Relaxed structures: SnMoO4

In SnMoO4, one Mo atom in 4 was replaced by Ta or W. All runs used one cell of 24 atoms, in which the atoms and the lattice relaxed.

Ta substituting for Mo in SnMoO4 (I41md), 1 in 4, spin-polarized, not the ground state, relaxed in r2SCAN:
24
Lattice="0 0 -6.4011 0 6.6988 0 6.6502 0 0" pbc="T T T"
Sn 0 3.349 -6.397
O 0 1.272 -6.349
O 0 5.427 -6.349
Ta 0 0 -4.781
O 1.995 0 -4.806
O 4.655 0 -4.806
O 1.288 3.349 -4.815
Sn 3.325 3.349 -4.79
O 5.362 3.349 -4.815
O 0 1.281 -3.275
O 0 5.418 -3.275
Sn 3.325 0 -3.199
O 3.325 2.046 -3.185
Mo 0 3.349 -3.19
O 3.325 4.653 -3.185
Sn 0 0 -1.6
O 2.014 0 -1.605
O 4.636 0 -1.605
O 1.313 3.349 -1.6
Mo 3.325 3.349 -1.574
O 5.337 3.349 -1.6
Mo 3.325 0 -0.008
O 3.325 2.02 -0.016
O 3.325 4.679 -0.016

Ta substituting for Mo in SnMoO4 (I41md), 1 in 4, spin-polarized, not the ground state, relaxed in PBEsol:
24
Lattice="0 0 -6.421 0 6.6704 0 6.6454 0 0" pbc="T T T"
O 0 1.27 -6.355
Sn 0 3.335 -6.419
O 0 5.4 -6.355
Ta 0 0 -4.81
O 2.007 0 -4.841
O 4.638 0 -4.841
O 1.273 3.335 -4.794
Sn 3.323 3.335 -4.807
O 5.372 3.335 -4.794
O 0 1.301 -3.296
O 0 5.369 -3.296
Sn 3.323 0 -3.203
O 3.323 2.052 -3.174
Mo 0 3.335 -3.202
O 3.323 4.618 -3.174
Sn 0 0 -1.606
O 2.038 0 -1.577
O 4.607 0 -1.577
O 1.307 3.335 -1.645
Mo 3.323 3.335 -1.59
O 5.339 3.335 -1.645
Mo 3.323 0 -0.003
O 3.323 2.01 -0.04
O 3.323 4.66 -0.04

W substituting for Mo in SnMoO4 (I41md), 1 in 4, spin-polarized, not the ground state, relaxed in r2SCAN:
24
Lattice="0 0 -6.4265 0 6.6528 0 6.6304 0 0" pbc="T T T"
O 0 1.256 -6.377
Sn 0 3.326 -6.417
O 0 5.397 -6.377
W 0 0 -4.796
O 1.961 0 -4.831
O 4.669 0 -4.831
O 1.285 3.326 -4.829
Sn 3.315 3.326 -4.816
O 5.346 3.326 -4.829
O 0 1.263 -3.269
O 0 5.389 -3.269
Sn 3.315 0 -3.208
O 3.315 2.032 -3.21
Mo 0 3.326 -3.208
O 3.315 4.621 -3.21
Sn 0 0 -1.597
O 2.029 0 -1.603
O 4.601 0 -1.603
O 1.306 3.326 -1.611
Mo 3.315 3.326 -1.588
O 5.324 3.326 -1.611
Mo 3.315 0 -0.016
O 3.315 2.01 -0.021
O 3.315 4.643 -0.021

W substituting for Mo in SnMoO4 (I41md), 1 in 4, spin-polarized, not the ground state, relaxed in PBEsol:
24
Lattice="0 0 -6.4344 0 6.6445 0 6.6412 0 0" pbc="T T T"
Sn 0 3.322 -6.418
O 0 1.253 -6.337
O 0 5.392 -6.337
O 1.977 0 -4.856
O 4.664 0 -4.856
W 0 0 -4.817
O 1.276 3.322 -4.795
Sn 3.321 3.322 -4.82
O 5.366 3.322 -4.795
O 0 1.289 -3.339
O 0 5.356 -3.339
Sn 3.321 0 -3.21
O 3.321 2.044 -3.189
Mo 0 3.322 -3.211
O 3.321 4.6 -3.189
Sn 0 0 -1.605
O 2.059 0 -1.572
O 4.583 0 -1.572
O 1.304 3.322 -1.647
Mo 3.321 3.322 -1.596
O 5.337 3.322 -1.647
Mo 3.321 0 -0.013
O 3.321 2.007 -0.04
O 3.321 4.637 -0.04
